Relaxed point defects in MnP4 (C2/c)

Each is one defect in a periodic cell, named by the atoms that it adds and removes. Nearby atoms may have rearranged, and its site needn't be the most stable one. Unless it was free, the lattice is the bulk crystal's, which may come from another functional.

One interstitial H atom (HMn24P96, charge -1, atomic moments summing to 2.2 μB), loosely relaxed in r2SCAN:
121
Lattice="5.2374 -7.6261 0.0014 5.2374 7.6261 0.0014 -1.8409 0 21.6801" pbc="T T T"
P 6.04 -3.475 0.748
P 0.793 -0.927 0.764
P 6.028 1.65 0.8
P 8.082 -0.985 1.042
P 2.852 -3.567 1.064
P 2.85 1.542 1.051
Mn 4.416 -2 1.41
Mn 9.656 0.539 1.41
Mn 4.362 3.121 1.52
P 5.969 -5.536 1.595
P 5.978 -0.426 1.604
P 5.98 4.653 1.623
P 2.778 -0.544 1.726
P 7.95 -3.026 1.786
P 7.991 2.028 1.832
H 2.213 0.185 3.144
P 6.536 -4.988 3.669
P 4.576 -2.396 3.658
P 6.565 0.086 3.687
P 9.782 0.147 3.665
P 4.617 2.673 3.708
P 6.543 5.187 3.692
Mn 2.931 4.097 3.93
Mn 2.858 -0.914 4.032
Mn 8.115 1.602 4.043
P 4.455 -4.478 4.345
P 4.462 5.68 4.328
P 4.493 0.58 4.373
P 6.567 -1.881 4.665
P 1.258 0.695 4.731
P 6.577 3.232 4.7
P 2.859 -1.876 6.209
P 8.093 0.668 6.2
P 2.868 3.203 6.174
P 4.968 -4.495 6.515
P 4.982 0.58 6.529
P 4.97 5.667 6.503
Mn 6.529 -0.976 6.934
Mn 1.287 1.578 6.931
Mn 6.524 4.122 6.939
P 2.898 -4.995 7.19
P 8.138 -2.457 7.172
P 4.86 -2.407 7.167
P -0.388 0.136 7.163
P 2.902 0.094 7.19
P 4.863 2.678 7.16
P 1.603 -2.982 9.047
P 6.841 -0.441 9.043
P 1.602 2.104 9.045
P 3.592 -5.449 9.237
P 3.588 -0.37 9.238
P 3.588 4.71 9.224
Mn 5.188 -1.913 9.331
Mn -0.047 0.626 9.324
Mn 5.186 3.168 9.326
P 6.726 -3.482 9.78
P 1.488 -0.942 9.781
P 6.728 1.6 9.778
P 8.794 -0.843 10.047
P 3.556 -3.381 10.057
P 3.555 1.703 10.054
P 5.033 -1.659 11.639
P -0.204 0.883 11.634
P 5.034 3.425 11.635
P 1.864 -1.556 11.909
P 7.102 0.984 11.906
P 1.865 3.528 11.907
Mn 3.401 -3.126 12.374
Mn 8.638 -0.587 12.371
Mn 3.402 1.957 12.372
P 5.002 -4.669 12.454
P 5.002 0.415 12.455
P 5.001 5.497 12.454
P 6.985 -2.061 12.649
P 1.747 0.482 12.646
P 6.985 3.023 12.646
P 5.689 -5.133 14.502
P 3.73 -2.64 14.527
P 8.967 -0.099 14.527
P 5.689 -0.048 14.503
P 3.73 2.444 14.527
P 5.688 5.034 14.501
Mn 2.057 -4.077 14.764
Mn 7.295 -1.536 14.769
Mn 2.058 1.008 14.765
P 3.616 -5.628 15.164
P 3.617 -0.544 15.164
P 3.616 4.539 15.167
P 5.725 -3.172 15.507
P 0.487 -0.63 15.502
P 5.725 1.913 15.505
P 2.024 -3.184 16.996
P 7.259 -0.643 17.006
P 2.023 1.9 17.001
P 4.127 -5.636 17.324
P 4.128 -0.55 17.323
P 4.128 4.532 17.326
Mn 5.692 -4.091 17.726
Mn 0.451 -1.548 17.719
Mn 5.684 0.998 17.724
P 2.056 -5.148 17.991
P 4.023 -2.655 17.968
P -1.216 -0.113 17.972
P 2.059 -0.066 17.994
P 4.018 2.433 17.983
P 2.061 5.016 18.001
P 0.761 -2.108 19.84
P 5.995 0.446 19.845
P 0.765 2.985 19.849
P 2.746 -4.703 20.03
P 2.75 0.386 20.036
P 2.749 5.468 20.046
Mn 4.358 -3.172 20.109
Mn -0.876 -0.629 20.116
Mn 4.347 1.923 20.138
P 5.878 -1.596 20.592
P 0.65 0.943 20.596
P 5.883 3.482 20.608
P 2.719 -1.698 20.815
P 7.952 0.847 20.829
P 2.712 3.394 20.874

One interstitial H atom (HMn24P96, atomic moments summing to 1.1 μB), loosely relaxed in r2SCAN:
121
Lattice="5.2374 -7.6261 0.0014 5.2374 7.6261 0.0014 -1.8409 0 21.6801" pbc="T T T"
H 3.522 4.182 0.628
P 5.954 -3.429 0.821
P 0.733 -0.884 0.791
P 5.99 1.639 0.772
P 2.794 1.562 1.038
P 2.8 -3.523 1.066
P 8.023 -0.968 1.091
Mn 4.361 3.124 1.37
Mn 4.32 -1.951 1.526
Mn 9.566 0.586 1.532
P 5.934 -5.499 1.637
P 5.92 -0.413 1.627
P 5.944 4.669 1.601
P 2.677 -0.468 1.808
P 7.918 2.065 1.81
P 7.86 -2.989 1.924
P 6.57 -5.026 3.706
P 4.606 -2.434 3.707
P 6.563 0.069 3.683
P 9.852 0.1 3.707
P 4.577 2.664 3.671
P 6.565 5.135 3.673
Mn 2.939 -1.003 3.934
Mn 8.181 1.536 3.94
Mn 2.896 4.111 4.042
P 4.487 0.572 4.331
P 4.49 -4.539 4.35
P 4.493 5.634 4.369
P 6.567 -1.876 4.714
P 1.363 0.635 4.687
P 6.579 3.174 4.658
P 2.881 -1.911 6.177
P 8.117 0.635 6.186
P 2.868 3.177 6.227
P 4.988 -4.536 6.518
P 4.979 0.558 6.51
P 4.989 5.636 6.53
Mn 6.536 -0.989 6.928
Mn 1.304 1.537 6.931
Mn 6.543 4.084 6.92
P 2.913 -5.026 7.178
P 8.148 -2.477 7.201
P 4.872 -2.437 7.16
P -0.368 0.103 7.166
P 2.912 0.055 7.18
P 4.869 2.649 7.165
P 1.611 -3.01 9.041
P 6.845 -0.466 9.05
P 1.609 2.072 9.049
P 3.594 -5.486 9.233
P 3.596 -0.403 9.232
P 3.598 4.687 9.246
Mn 5.193 -1.945 9.32
Mn -0.043 0.599 9.324
Mn 5.198 3.14 9.324
P 6.731 -3.511 9.785
P 1.494 -0.97 9.781
P 6.731 1.573 9.786
P 3.56 -3.412 10.052
P 8.797 -0.866 10.062
P 3.562 1.672 10.053
P 5.033 -1.681 11.639
P -0.205 0.862 11.641
P 5.032 3.404 11.642
P 1.863 -1.579 11.913
P 7.101 0.965 11.917
P 1.863 3.504 11.914
Mn 3.398 -3.148 12.376
Mn 8.635 -0.605 12.378
Mn 3.4 1.935 12.377
P 4.998 -4.69 12.46
P 4.998 0.393 12.46
P 4.999 5.479 12.461
P 6.982 -2.081 12.653
P 1.745 0.461 12.652
P 6.981 3.004 12.656
P 5.678 -5.151 14.511
P 3.719 -2.657 14.533
P 5.678 -0.067 14.511
P 8.957 -0.114 14.534
P 3.719 2.427 14.534
P 5.679 5.018 14.512
Mn 2.046 -4.094 14.778
Mn 7.284 -1.551 14.775
Mn 2.046 0.989 14.776
P 3.604 -5.644 15.175
P 3.605 -0.562 15.176
P 3.605 4.525 15.172
P 5.711 -3.185 15.508
P 0.473 -0.645 15.512
P 5.712 1.897 15.513
P 2.001 -3.195 17.017
P 7.242 -0.649 17.005
P 2.004 1.888 17.009
P 4.106 -5.643 17.338
P 4.107 -0.564 17.34
P 4.107 4.524 17.336
Mn 5.662 -4.093 17.741
Mn 0.427 -1.554 17.745
Mn 5.668 0.983 17.747
P 2.039 -5.16 18.014
P 3.996 -2.661 17.997
P -1.241 -0.117 17.987
P 2.036 -0.077 18.009
P 4.002 2.418 17.98
P 2.033 5.015 17.998
P 0.726 2.973 19.845
P 0.725 -2.101 19.867
P 5.975 0.43 19.869
P 2.721 5.468 20.038
P 2.718 -4.704 20.065
Mn -0.922 -0.624 20.148
P 2.718 0.373 20.056
Mn 4.333 1.901 20.133
Mn 4.322 -3.169 20.168
P 5.856 -1.608 20.632
P 0.607 0.938 20.601
P 5.855 3.483 20.611
P 2.709 3.364 20.792
P 2.676 -1.694 20.882
P 7.916 0.849 20.886

One interstitial H atom (HMn24P96, charge +1), loosely relaxed in HSE06:
121
Lattice="5.2374 -7.6261 0.0014 5.2374 7.6261 0.0014 -1.8409 0 21.6801" pbc="T T T"
P 5.98 -3.397 0.824
P 0.737 -0.867 0.813
P 5.975 1.67 0.817
P 2.785 -3.511 1.081
P 8.038 -0.959 1.112
P 2.79 1.579 1.074
Mn 4.326 -1.937 1.536
Mn 9.57 0.612 1.538
Mn 4.328 3.149 1.532
P 5.942 -5.476 1.626
P 5.938 -0.394 1.635
P 5.936 4.69 1.63
P 7.923 -3.006 1.827
P 2.674 -0.463 1.821
P 7.913 2.076 1.823
P 6.61 -5.023 3.676
P 4.659 -2.429 3.708
P 6.61 0.059 3.682
P 9.898 0.115 3.705
P 4.66 2.655 3.702
P 6.61 5.143 3.676
Mn 2.991 -1.006 3.931
Mn 8.228 1.536 3.936
Mn 2.99 4.076 3.935
P 4.55 -4.53 4.347
P 4.551 0.556 4.346
P 4.552 5.64 4.346
P 6.632 -1.897 4.679
P 1.395 0.647 4.673
P 6.633 3.188 4.675
P 2.923 -1.902 6.18
P 8.161 0.64 6.181
P 2.924 3.182 6.18
P 5.007 -4.527 6.516
P 5.008 0.557 6.516
P 5.008 5.641 6.515
Mn 6.569 -1.004 6.918
Mn 1.332 1.539 6.915
Mn 6.57 4.081 6.917
P 2.945 -5.027 7.178
P 4.894 -2.429 7.154
P -0.343 0.113 7.152
P 2.945 0.057 7.178
P 4.894 2.655 7.154
P 2.945 5.141 7.179
P 1.643 -3.014 9.035
P 6.88 -0.472 9.038
P 1.642 2.07 9.035
P 3.616 -5.483 9.228
P 3.616 -0.398 9.228
P 3.616 4.686 9.229
Mn 5.225 -1.941 9.312
Mn -0.013 0.6 9.31
Mn 5.225 3.144 9.311
P 6.763 -3.515 9.775
P 1.526 -0.973 9.773
P 6.764 1.57 9.774
P 3.581 -3.41 10.04
P 8.818 -0.868 10.043
P 3.581 1.674 10.04
P 5.053 -1.673 11.639
P -0.185 0.868 11.637
P 5.052 3.412 11.639
P 1.87 -1.568 11.905
P 7.109 0.975 11.906
P 1.871 3.517 11.906
Mn 3.407 -3.144 12.376
Mn 8.646 -0.599 12.379
Mn 3.408 1.943 12.376
P 5.017 -4.685 12.452
P 5.018 0.401 12.45
P 5.017 5.484 12.453
P 6.991 -2.068 12.646
P 1.753 0.474 12.643
P 6.989 3.015 12.646
P 5.688 -5.145 14.502
P 3.739 -2.655 14.522
P 5.692 -0.055 14.499
P 8.979 -0.112 14.532
P 3.741 2.431 14.528
P 5.688 5.029 14.503
Mn 2.062 -4.081 14.774
Mn 7.302 -1.539 14.773
Mn 2.064 1.005 14.768
P 3.625 -0.554 15.149
P 3.626 -5.64 15.172
P 3.627 4.527 15.171
P 5.721 -3.18 15.486
P 0.474 -0.641 15.503
P 5.709 1.899 15.506
P 1.973 -3.203 17.002
P 7.244 -0.646 17.011
P 2.014 1.887 17.005
P 4.085 -5.647 17.344
P 4.081 -0.546 17.307
P 4.086 4.525 17.342
Mn 5.648 -4.076 17.757
Mn 0.411 -1.541 17.754
Mn 5.647 0.997 17.761
P 3.989 -2.689 17.887
P 2.026 -5.148 18.019
P -1.261 -0.118 17.99
P 2.024 -0.066 18.017
P 3.979 2.426 17.995
P 2.033 5.033 18.018
H 4.236 -1.727 19.421
P 0.708 -2.079 19.873
P 5.968 0.471 19.885
P 0.743 3.02 19.855
P 2.681 -4.672 20.066
Mn 4.313 -3.064 20.135
P 2.687 0.408 20.068
P 2.724 5.477 20.066
Mn -0.928 -0.598 20.152
Mn 4.308 1.931 20.159
P 0.599 0.983 20.625
P 5.837 3.513 20.633
P 5.907 -1.564 20.675
P 2.613 -1.656 20.923
P 7.907 0.879 20.892
P 2.67 3.415 20.891

One interstitial H atom (HMn24P96, atomic moments summing to 1.2 μB), loosely relaxed in HSE06:
121
Lattice="5.2374 -7.6261 0.0014 5.2374 7.6261 0.0014 -1.8409 0 21.6801" pbc="T T T"
H 3.506 4.183 0.627
P 0.795 -0.913 0.828
P 6.013 1.644 0.813
P 6.014 -3.467 0.851
P 2.814 1.55 1.048
P 2.82 -3.536 1.058
P 8.04 -0.968 1.077
Mn 4.366 3.128 1.381
Mn 4.381 -1.975 1.454
Mn 9.612 0.565 1.467
P 5.972 -5.508 1.637
P 5.956 -0.401 1.623
P 5.975 4.665 1.615
P 2.71 -0.465 1.815
P 7.935 2.073 1.812
P 7.877 -2.974 1.924
P 6.562 -5.006 3.704
P 4.608 -2.406 3.717
P 6.554 0.088 3.69
P 9.845 0.128 3.719
P 4.586 2.693 3.677
P 6.56 5.159 3.685
Mn 2.915 -0.952 3.999
Mn 8.154 1.589 3.995
Mn 2.906 4.133 4.033
P 4.49 0.607 4.339
P 4.494 -4.493 4.352
P 4.497 5.671 4.36
P 6.562 -1.856 4.676
P 1.327 0.673 4.669
P 6.551 3.214 4.65
P 2.919 -1.877 6.198
P 8.158 0.668 6.197
P 2.913 3.212 6.208
P 4.991 -4.493 6.514
P 4.987 0.595 6.504
P 4.991 5.675 6.518
Mn 6.565 -0.948 6.87
Mn 1.334 1.587 6.872
Mn 6.569 4.128 6.868
P -0.36 0.132 7.15
P 4.874 2.674 7.147
P 2.928 -5.006 7.167
P 8.162 -2.46 7.176
P 4.878 -2.41 7.151
P 2.929 0.078 7.17
P 1.582 -3.004 9.035
P 6.817 -0.461 9.039
P 1.584 2.078 9.04
P 3.552 -5.495 9.228
P 3.554 -0.408 9.232
P 3.552 4.677 9.232
Mn 5.145 -1.967 9.392
Mn -0.091 0.575 9.388
Mn 5.148 3.122 9.379
P 6.709 -3.527 9.79
P 1.472 -0.983 9.785
P 6.707 1.561 9.786
P 3.496 -3.446 10.016
P 8.732 -0.902 10.021
P 3.503 1.643 10.024
P 5.1 -1.645 11.678
P -0.137 0.897 11.674
P 5.096 3.433 11.672
P 1.89 -1.566 11.903
P 7.128 0.979 11.906
P 1.89 3.519 11.908
Mn 3.452 -3.126 12.304
Mn 8.691 -0.581 12.306
Mn 3.447 1.957 12.317
P 5.044 -4.682 12.462
P 5.044 0.404 12.465
P 5.045 5.485 12.461
P 7.016 -2.086 12.658
P 1.776 0.452 12.656
P 7.012 2.997 12.66
P 5.667 -5.174 14.52
P 3.718 -2.685 14.546
P 5.669 -0.087 14.524
P 8.956 -0.142 14.546
P 5.668 4.998 14.522
P 3.719 2.4 14.55
Mn 2.023 -4.141 14.832
Mn 7.264 -1.597 14.827
Mn 2.027 0.942 14.824
P 3.604 -5.686 15.179
P 3.606 -0.604 15.181
P 3.606 4.484 15.179
P 5.679 -3.222 15.492
P 0.44 -0.679 15.496
P 5.678 1.861 15.505
P 2.035 -3.23 17.037
P 7.272 -0.689 17.027
P 2.039 1.847 17.022
P 4.106 -5.688 17.338
P 4.107 -0.608 17.343
P 4.106 4.48 17.337
Mn 5.689 -4.149 17.687
Mn 0.445 -1.602 17.696
Mn 5.69 0.937 17.701
P 2.048 -5.181 18.009
P 4 -2.692 17.986
P -1.243 -0.146 17.976
P 2.045 -0.101 18.002
P 4.002 2.389 17.966
P 2.045 4.986 17.996
P 0.688 -2.11 19.865
P 5.945 0.423 19.867
P 0.696 2.971 19.854
P 2.673 5.467 20.05
P 2.667 -4.697 20.069
P 2.67 0.383 20.055
Mn 4.261 -3.141 20.243
Mn -0.976 -0.602 20.211
Mn 4.282 1.919 20.193
P 5.826 -1.592 20.638
P 0.581 0.957 20.614
P 5.821 3.494 20.62
P 2.601 -1.658 20.844
P 2.651 3.388 20.796
P 7.853 0.877 20.855

One interstitial H atom (HMn24P96, charge -1, atomic moments summing to 2.5 μB), loosely relaxed in HSE06:
121
Lattice="5.2374 -7.6261 0.0014 5.2374 7.6261 0.0014 -1.8409 0 21.6801" pbc="T T T"
P 6.069 -3.48 0.804
P 0.804 -0.917 0.809
P 6.08 1.625 0.827
P 2.855 1.547 1.041
P 2.859 -3.559 1.065
P 8.095 -0.988 1.06
Mn 4.432 -1.996 1.418
Mn 9.658 0.554 1.429
Mn 4.412 3.107 1.442
P 5.993 -5.525 1.615
P 6.005 -0.421 1.613
P 6.007 4.665 1.612
P 2.788 -0.533 1.717
P 7.97 -3.014 1.803
P 8.003 2.043 1.835
H 2.183 0.185 3.09
P 6.54 -4.977 3.689
P 4.583 -2.369 3.67
P 6.565 0.112 3.683
P 9.807 0.171 3.68
P 4.612 2.705 3.712
P 6.542 5.201 3.683
Mn 2.862 -0.882 4.008
Mn 8.138 1.62 4.03
Mn 2.901 4.151 4.001
P 4.469 -4.455 4.341
P 4.474 5.71 4.339
P 4.497 0.623 4.35
P 6.539 -1.835 4.656
P 1.272 0.71 4.716
P 6.577 3.251 4.66
P 2.905 -1.837 6.175
P 8.138 0.701 6.183
P 2.902 3.228 6.199
P 4.975 -4.465 6.504
P 4.985 0.618 6.508
P 4.979 5.699 6.497
Mn 6.559 -0.933 6.873
Mn 1.313 1.612 6.887
Mn 6.561 4.16 6.873
P 4.862 -2.383 7.14
P -0.381 0.156 7.143
P 4.872 2.703 7.14
P 2.916 -4.98 7.167
P 8.157 -2.439 7.161
P 2.919 0.109 7.166
P 1.59 -2.975 9.03
P 6.826 -0.436 9.032
P 1.588 2.108 9.04
P 3.559 -5.459 9.223
P 3.557 -0.379 9.222
P 3.559 4.705 9.219
Mn 5.154 -1.934 9.373
Mn -0.08 0.608 9.368
Mn 5.157 3.15 9.37
P 6.714 -3.496 9.78
P 1.476 -0.956 9.777
P 6.715 1.586 9.778
P 3.508 -3.411 10.022
P 8.748 -0.87 10.017
P 3.51 1.673 10.02
P 5.09 -1.635 11.662
P -0.146 0.907 11.657
P 5.091 3.45 11.659
P 1.887 -1.549 11.897
P 7.124 0.994 11.897
P 1.887 3.537 11.897
Mn 3.446 -3.113 12.316
Mn 8.684 -0.57 12.313
Mn 3.447 1.972 12.314
P 5.043 -4.668 12.455
P 5.044 0.417 12.456
P 5.043 5.501 12.455
P 7.011 -2.071 12.649
P 1.774 0.471 12.646
P 7.01 3.013 12.647
P 5.679 -5.157 14.512
P 3.732 -2.668 14.54
P 5.68 -0.071 14.513
P 8.97 -0.126 14.54
P 3.732 2.417 14.54
P 5.679 5.011 14.512
Mn 2.039 -4.123 14.811
Mn 7.276 -1.581 14.816
Mn 2.039 0.962 14.813
P 3.619 -5.669 15.173
P 3.619 -0.585 15.174
P 3.619 4.5 15.174
P 5.695 -3.207 15.493
P 0.458 -0.665 15.491
P 5.694 1.879 15.493
P 2.052 -3.225 17.018
P 7.29 -0.68 17.022
P 2.053 1.861 17.019
P 4.124 -5.679 17.331
P 4.125 -0.594 17.332
P 4.124 4.491 17.332
Mn 5.707 -4.136 17.683
Mn 0.469 -1.595 17.68
Mn 5.706 0.948 17.686
P 2.065 -5.174 17.999
P 4.018 -2.683 17.964
P -1.219 -0.14 17.964
P 2.066 -0.09 17.997
P 4.016 2.404 17.971
P 2.065 4.996 17.999
P 0.725 -2.11 19.85
P 0.725 2.98 19.85
P 5.963 0.441 19.861
P 2.693 -4.7 20.054
P 2.696 0.39 20.053
P 2.693 5.481 20.054
Mn 4.294 -3.148 20.189
Mn -0.941 -0.603 20.189
Mn 4.289 1.944 20.202
P 5.844 -1.578 20.619
P 0.609 0.959 20.607
P 5.848 3.501 20.623
P 2.649 -1.668 20.822
P 2.64 3.428 20.835
P 7.884 0.876 20.851

One Mn vacancy (Mn23P96, net moment 0.1 μB), relaxed in r2SCAN:
119
Lattice="5.2374 -7.6261 0.0014 5.2374 7.6261 0.0014 8.634 0 21.6829" pbc="T T T"
P 5.961 -3.418 0.799
P 5.962 1.664 0.799
P 5.962 6.748 0.799
P 8.028 -0.972 1.071
P 2.791 1.568 1.073
P 8.03 4.111 1.069
Mn 4.32 -1.952 1.524
Mn 9.559 0.59 1.523
Mn 4.323 3.131 1.524
P 5.92 -5.498 1.617
P 5.921 -0.414 1.618
P 5.925 4.667 1.615
P 7.91 -3.019 1.812
P 2.672 -0.478 1.815
P 7.909 2.066 1.816
P 6.59 -5.044 3.672
P 4.633 -2.458 3.687
P 6.594 0.041 3.675
P 9.866 0.081 3.68
P 4.636 2.625 3.688
P 6.598 5.119 3.671
Mn 8.204 -3.567 3.928
Mn 2.962 -1.024 3.934
Mn 8.199 1.522 3.934
P 9.759 -2.023 4.326
P 4.515 0.525 4.339
P 9.75 3.069 4.344
P 6.623 -1.93 4.667
P 11.855 0.606 4.667
P 6.628 3.152 4.684
P 8.149 -4.472 6.161
P 8.146 0.609 6.176
P 8.131 5.694 6.178
P 10.245 -2.008 6.505
P 5 0.521 6.509
P 10.235 3.065 6.522
Mn 6.552 -1.033 6.894
Mn 11.803 1.527 6.89
Mn 6.565 4.059 6.917
P 10.127 0.079 7.128
P 4.881 -2.46 7.157
P 8.16 -2.51 7.158
P 2.917 0.035 7.182
P 4.898 2.621 7.153
P 8.173 2.573 7.227
P 6.844 -0.482 9.011
P 12.07 2.064 9.007
P 6.852 4.615 9.054
P 8.822 -2.976 9.211
P 8.821 7.195 9.24
Mn 10.443 -4.496 9.312
Mn 5.196 -1.948 9.312
P 8.875 2.111 9.294
P 6.745 1.589 9.748
P 6.705 -3.55 9.754
P 11.95 -0.974 9.808
P 8.802 -0.921 9.921
P 8.79 -5.96 10.04
P 8.802 4.195 10.055
P 10.302 -4.196 11.621
P 10.308 5.973 11.629
P 10.38 0.993 11.653
P 12.393 -1.562 11.915
P 7.139 0.995 11.874
P 12.379 3.537 11.906
Mn 8.716 -0.541 12.269
P 10.287 -2.111 12.431
Mn 13.91 1.967 12.372
Mn 8.673 4.508 12.383
P 10.277 -7.2 12.452
P 10.291 2.992 12.51
P 12.257 -4.595 12.644
P 7.045 -2.037 12.62
P 12.256 0.498 12.682
P 10.939 -2.577 14.499
P 14.218 -2.62 14.54
P 8.992 -0.076 14.493
P 16.183 -0.035 14.511
P 10.964 2.528 14.55
P 14.23 2.466 14.533
Mn 12.549 -4.063 14.777
Mn 7.31 -1.52 14.788
Mn 12.565 1.034 14.803
P 8.869 -3.065 15.177
P 14.107 -0.521 15.188
P 8.874 2.015 15.171
P 10.976 -5.696 15.515
P 10.974 -0.609 15.5
P 10.962 4.477 15.547
P 12.484 -3.161 17.015
P 7.246 -0.615 17.027
P 12.484 1.926 17.03
P 9.35 -3.073 17.35
P 14.59 -0.531 17.357
P 9.349 2.008 17.35
Mn 10.905 -1.526 17.748
Mn 16.143 1.018 17.756
Mn 10.901 3.561 17.767
P 12.51 -5.13 18.016
P 14.469 -2.631 18.01
P 9.236 -0.091 18.001
P 12.511 -0.046 18.019
P 14.473 2.453 18.007
P 12.51 5.038 18.024
P 11.196 -2.072 19.871
P 16.433 0.471 19.877
P 11.194 3.012 19.882
P 13.183 -4.676 20.073
P 13.184 0.407 20.076
P 13.185 5.492 20.078
Mn 14.782 -3.139 20.168
Mn 9.548 -0.597 20.163
Mn 14.785 1.945 20.166
P 11.076 -4.117 20.617
P 16.313 -1.575 20.621
P 11.077 0.966 20.622
P 13.144 -6.755 20.889
P 13.143 -1.672 20.893
P 13.144 3.412 20.894

Mo in place of one Mn atom (Mn23MoP96, charge -1), loosely relaxed in r2SCAN:
120
Lattice="5.2374 -7.6261 0.0014 5.2374 7.6261 0.0014 -1.8409 0 21.6801" pbc="T T T"
P 5.968 -3.408 0.781
P 0.73 -0.873 0.794
P 5.969 1.673 0.798
P 2.797 -3.504 1.057
P 8.033 -0.962 1.054
P 2.79 1.581 1.06
Mn 4.333 -1.932 1.495
Mn 9.564 0.604 1.502
Mn 4.331 3.143 1.51
P 5.924 -5.471 1.604
P 5.934 -0.402 1.611
P 5.933 4.679 1.616
P 7.92 -3.004 1.793
P 2.686 -0.465 1.79
P 7.922 2.079 1.8
P 6.604 -5.034 3.66
P 4.649 -2.454 3.654
P 6.607 0.049 3.664
P 9.887 0.1 3.663
P 4.647 2.637 3.678
P 6.612 5.137 3.667
Mn 2.991 -1.019 3.898
Mn 8.212 1.529 3.917
Mn 2.992 4.084 3.9
P 4.523 -4.535 4.318
P 4.537 0.533 4.339
P 4.537 5.634 4.328
P 1.412 0.603 4.587
P 6.639 -1.923 4.653
P 6.634 3.175 4.664
P 2.972 3.204 6.109
P 2.928 -1.911 6.169
P 8.12 0.62 6.174
P 4.956 -4.487 6.493
P 5.056 0.536 6.504
P 5.001 5.633 6.514
Mn 6.577 -1.032 6.909
Mo 1.341 1.56 6.898
Mn 6.57 4.097 6.914
P 4.885 -2.435 7.146
P 4.92 2.644 7.137
P 2.912 -5.028 7.165
P 3.001 0.013 7.182
P -0.398 0.064 7.16
P 2.943 5.118 7.161
P 1.632 -3.016 9.038
P 6.868 -0.489 9.038
P 1.642 2.077 9.122
P 3.611 -5.502 9.222
P 3.635 -0.42 9.247
P 3.612 4.662 9.224
Mn 5.221 -1.966 9.33
Mn 5.214 3.13 9.319
Mn -0.041 0.574 9.356
P 6.758 -3.518 9.816
P 1.516 -0.976 9.78
P 6.75 1.56 9.77
P 3.58 -3.428 10.048
P 8.819 -0.882 10.047
P 3.593 1.659 10.081
P 5.051 -1.686 11.644
P -0.188 0.859 11.637
P 5.05 3.403 11.638
P 1.88 -1.579 11.911
P 7.115 0.961 11.91
P 1.89 3.518 11.94
Mn 3.414 -3.149 12.381
Mn 8.645 -0.606 12.386
Mn 3.421 1.939 12.398
P 5.016 -4.69 12.463
P 5.014 0.395 12.464
P 5.011 5.482 12.458
P 6.994 -2.077 12.676
P 1.76 0.464 12.656
P 6.997 3.004 12.651
P 5.685 -5.14 14.516
P 3.726 -2.647 14.533
P 5.687 -0.056 14.518
P 8.966 -0.103 14.536
P 3.727 2.438 14.543
P 5.685 5.026 14.511
Mn 2.053 -4.086 14.778
Mn 7.292 -1.536 14.792
Mn 2.052 0.999 14.784
P 3.612 -5.633 15.178
P 3.611 -0.548 15.178
P 3.611 4.537 15.182
P 5.716 -3.173 15.517
P 0.479 -0.634 15.512
P 5.716 1.91 15.517
P 2.001 -3.175 17.011
P 7.238 -0.632 17.018
P 2.001 1.909 17.013
P 4.105 -5.624 17.342
P 4.104 -0.541 17.341
P 4.105 4.544 17.344
Mn 5.661 -4.074 17.748
Mn 0.423 -1.532 17.747
Mn 5.659 1.011 17.749
P 2.032 -5.136 18.011
P 3.993 -2.639 17.992
P -1.246 -0.097 17.993
P 2.032 -0.053 18.011
P 3.991 2.445 17.996
P 2.033 5.031 18.014
P 0.719 -2.076 19.867
P 5.958 0.469 19.868
P 0.719 3.009 19.868
P 2.707 -4.677 20.057
Mn 4.31 -3.14 20.147
P 2.706 0.406 20.059
P 2.707 5.489 20.061
Mn -0.928 -0.601 20.151
Mn 4.308 1.941 20.154
P 5.841 -1.572 20.608
P 0.604 0.968 20.612
P 5.842 3.51 20.613
P 2.671 -1.668 20.872
P 7.908 0.875 20.877
P 2.669 3.416 20.881
